Relaxed structures from a DFT study of C on O's site in a stack of monoclinic HfO2(010) between TiN(001) electrodes with 7.5 more O per nm²

They can include metastable forms and reference structures, such as a clean host or a free molecule. Learned potentials proposed many of the starting structures, and made any amorphous part.

A periodic cell (CHf56N60O127Ti60), relaxed in r2SCAN:
304
Lattice="10.59 0 0 3.6134 10.0883 0 0.1705 -0.6816 30.7804" pbc="T T T"
Ti 1.602 4.254 0.031
Ti 12.781 8.503 0.035
Ti 3.922 5.981 0.059
Ti 3.324 1.744 0.17
N 10.127 4.848 0.211
N 5.983 5.504 0.24
N 8.318 7.254 0.161
N 9.621 0.386 0.339
N 1.252 2.179 0.328
N 7.61 3.112 0.329
N 3.618 3.869 0.296
N 12.461 6.397 0.262
N 4.295 7.998 0.343
N 10.737 8.907 0.254
N 5.334 1.446 0.355
N 6.613 9.718 0.363
Ti 10.053 4.741 2.128
Ti 8.353 7.247 2.103
N 7.427 0.933 2.247
Ti 7.729 3.033 2.232
Ti 9.492 0.511 2.292
Ti 5.376 1.358 2.343
Ti 1.216 2.192 2.328
N 12.13 4.301 2.269
N 8.053 5.163 2.29
Ti 6.011 5.558 2.288
N 3.932 5.973 2.299
Ti 12.443 6.398 2.304
N 12.783 8.487 2.324
Ti 10.691 8.925 2.269
Ti 6.634 9.702 2.335
N 0.964 0.066 2.384
N 3.301 1.76 2.365
N 9.773 2.633 2.385
N 5.67 3.465 2.381
Ti 3.648 3.883 2.362
N 10.382 6.822 2.376
N 6.329 7.638 2.398
Ti 4.276 8.064 2.357
N 8.669 9.319 2.374
N 9.474 0.517 4.448
Ti 9.774 2.658 4.45
Ti 12.105 4.31 4.425
N 10.091 4.727 4.431
Ti 12.741 8.494 4.448
Ti 0.944 0.088 4.519
Ti 7.429 0.922 4.453
N 5.373 1.349 4.462
Ti 3.314 1.787 4.485
N 1.245 2.202 4.466
N 7.735 3.052 4.47
Ti 5.705 3.488 4.479
N 3.611 3.879 4.46
Ti 8.075 5.146 4.476
N 6.011 5.55 4.464
Ti 3.931 5.974 4.464
N 12.445 6.409 4.464
Ti 10.391 6.812 4.452
N 8.365 7.229 4.498
Ti 6.343 7.621 4.516
N 4.25 8.072 4.47
N 10.723 8.902 4.455
Ti 8.694 9.281 4.49
N 6.629 9.751 4.513
N 12.121 4.33 6.538
N 12.779 8.502 6.539
N 0.945 0.099 6.599
Ti 9.424 0.524 6.554
Ti 5.425 1.358 6.562
N 3.31 1.78 6.587
Ti 1.2 2.299 6.575
N 9.788 2.645 6.578
Ti 7.78 3.042 6.64
N 5.69 3.471 6.593
Ti 3.59 3.955 6.559
N 8.075 5.133 6.574
Ti 6.009 5.553 6.6
N 3.92 5.984 6.638
Ti 4.205 8.031 6.583
N 8.685 9.319 6.632
Ti 6.7 9.714 6.62
N 7.435 0.936 6.65
Ti 12.429 6.395 6.656
N 10.4 6.785 6.659
N 6.32 7.643 6.673
Ti 10.737 8.915 6.665
Ti 8.398 7.194 6.774
Ti 10.111 4.705 6.894
Ti 0.845 0.123 8.514
N 5.371 1.421 8.523
N 9.523 0.456 8.602
N 1.229 2.121 8.645
N 3.59 3.955 8.592
N 4.222 8.086 8.63
N 10.786 8.856 8.625
Ti 3.41 1.883 8.68
N 7.75 3.03 8.682
N 6 5.543 8.687
N 12.469 6.58 8.677
N 8.328 7.229 8.736
N 6.586 9.724 8.726
N 10.085 4.686 8.8
Ti 5.708 3.465 8.894
Ti 3.873 5.937 8.874
Ti 6.237 7.531 8.918
Ti 7.412 0.913 9.022
Ti 10.472 6.833 9.284
Ti 12.798 8.467 9.265
Ti 8.669 9.431 9.274
Ti 9.673 2.569 9.465
Ti 8.065 5.042 9.575
Ti 1.739 3.795 9.729
C 3.309 0.278 9.915
O 6.33 0.331 10.459
O 8.588 1.247 10.622
O 3.002 2.843 10.68
O 5.66 3.284 10.667
O 3.925 5.883 10.849
O 6.013 7.8 10.809
O 11.386 7.821 10.811
O 2.419 0.302 10.943
O 10.97 2.948 10.9
O 9.383 6.15 10.864
O 8.69 3.684 10.953
O 12.017 5.237 10.978
O 13.731 8.559 11.003
O 6.967 5.451 11.088
O 8.523 8.566 11.061
Hf 5.17 4.718 11.977
Hf 10.305 4.669 11.963
Hf 4.865 9.025 12.003
Hf 10.208 9.15 12.005
Hf 12.881 6.823 12.105
Hf 7.601 7.034 12.15
Hf 2.848 1.875 12.417
Hf 8.264 2.088 12.393
O 1.249 0.736 13.025
O 6.721 0.851 12.995
O 4.381 3.224 13.261
O 6.075 5.944 13.304
O 11.378 5.877 13.275
O 9.698 3.276 13.422
O 3.438 5.642 13.446
O 8.742 5.714 13.446
O 11.634 8.348 13.382
O 6.315 8.386 13.396
O 1.778 3.17 13.519
O 7.025 3.337 13.463
O 3.651 8.157 13.454
O 8.994 8.26 13.478
O 4.037 0.757 13.626
O 9.263 0.828 13.69
Hf 5.658 1.947 14.388
Hf 10.924 1.913 14.47
Hf 10.22 6.947 14.517
Hf 4.893 6.935 14.566
Hf 3.031 4.167 14.879
Hf 8.321 4.217 14.892
Hf 7.568 9.224 14.9
Hf 12.838 9.218 14.873
O 0.332 0.19 15.582
O 5.645 0.223 15.557
O 4.686 5.251 15.671
O 9.984 5.281 15.676
O 4.251 2.788 15.938
O 1.596 2.803 15.997
O 6.902 2.815 15.951
O 9.542 2.813 15.99
O 3.462 7.84 16.047
O 6.122 7.872 15.958
O 8.762 7.851 16.043
O 11.42 7.875 15.95
O 2.991 0.224 16.337
O 8.288 0.217 16.344
O 7.359 5.321 16.277
O 12.662 5.303 16.261
Hf 10.18 9.259 17.044
Hf 5.709 4.186 17.053
Hf 10.994 4.197 17.058
Hf 4.884 9.248 17.061
Hf 3.005 1.936 17.474
Hf 8.301 1.932 17.478
Hf 7.485 6.985 17.505
Hf 12.775 6.976 17.498
O 1.291 0.88 18.16
O 6.577 0.886 18.155
O 5.78 5.91 18.196
O 11.078 5.912 18.198
O 4.439 3.316 18.497
O 9.735 3.319 18.519
O 8.918 8.378 18.545
O 1.797 3.331 18.607
O 7.092 3.332 18.597
O 3.621 8.37 18.551
O 6.27 8.373 18.592
O 11.564 8.373 18.591
O 3.134 5.907 18.929
O 8.43 5.91 18.931
O 3.932 0.882 18.961
O 9.229 0.878 18.958
Hf 5.661 1.94 19.642
Hf 10.956 1.938 19.643
Hf 4.842 6.983 19.644
Hf 10.138 6.992 19.644
Hf 3.072 4.198 20.076
Hf 8.369 4.199 20.078
Hf 7.546 9.247 20.075
Hf 12.839 9.244 20.08
O 0.363 0.214 20.752
O 5.657 0.221 20.754
O 4.784 5.275 20.786
O 10.079 5.275 20.782
O 1.645 2.811 21.119
O 6.937 2.819 21.117
O 6.118 7.854 21.106
O 11.414 7.854 21.113
O 4.293 2.814 21.165
O 9.587 2.809 21.164
O 3.476 7.866 21.214
O 8.77 7.867 21.193
O 8.301 0.218 21.549
O 7.429 5.28 21.517
O 12.731 5.273 21.515
O 3.009 0.213 21.551
Hf 5.736 4.212 22.224
Hf 11.026 4.2 22.214
Hf 4.906 9.248 22.243
Hf 10.199 9.254 22.244
Hf 3.034 1.928 22.66
Hf 8.323 1.929 22.669
Hf 7.512 7.002 22.666
Hf 12.808 6.984 22.675
O 1.308 0.873 23.366
O 6.598 0.875 23.385
O 11.154 5.867 23.436
O 5.856 5.883 23.46
O 4.466 3.336 23.676
O 9.755 3.334 23.663
O 6.307 8.388 23.721
O 8.948 8.388 23.73
O 11.598 8.373 23.74
O 1.805 3.31 23.753
O 7.093 3.313 23.759
O 3.655 8.387 23.77
O 8.544 5.909 24.018
O 3.956 0.905 24.147
O 9.238 0.881 24.136
O 3.237 5.912 24.051
Hf 10.951 1.953 24.827
Hf 4.889 7.022 24.839
Hf 10.187 6.995 24.809
Hf 5.659 1.964 24.86
Hf 3.036 4.208 25.167
Hf 8.31 4.246 25.17
Hf 7.519 9.285 25.299
Hf 12.835 9.256 25.307
O 10.812 0.324 26.041
O 5.54 0.31 26.105
O 9.528 2.942 26.221
O 11.473 7.88 26.23
O 6.119 7.992 26.202
O 1.612 2.791 26.326
O 6.89 2.867 26.325
O 4.287 2.995 26.272
O 4.488 5.538 26.285
O 9.814 5.483 26.258
O 8.81 7.928 26.293
O 7.194 5.341 26.412
O 12.459 5.25 26.398
O 3.528 7.956 26.443
O 8.135 0.278 26.691
O 2.866 0.362 26.674
Hf 10.24 9.115 27.327
Hf 4.966 9.275 27.349
Hf 10.978 4.16 27.523
Hf 5.699 4.42 27.602
Hf 8.303 2.067 27.679
Hf 2.817 6.443 27.732
Hf 8.302 6.502 27.746
Hf 3.167 2.103 27.795
O 10.023 2.631 28.609
O 11.672 5.698 28.65
O 4.931 2.811 28.706
O 6.601 5.933 28.716
O 9.964 7.492 28.739
O 0.646 0.329 28.939
O 1.932 3.291 28.906
O 7.254 3.411 28.912
O 9.247 5.047 28.858
O 4.062 5.353 28.895
O 7.69 8.136 28.907
O 13.032 7.926 29.036
O 5.272 8.202 29.049
O 6.329 -0.152 29.11
O 3.333 0.753 29.208
O 8.545 0.792 29.24
Ti 10.254 1.415 30.04
Ti 10.594 6.139 30.144
Ti 8.903 8.618 30.218
Ti 6.445 7.085 30.254
Ti 8.206 4.348 30.432
Ti 5.786 2.838 30.457
Ti 4.845 9.309 30.557
Ti 7.49 0.303 30.702
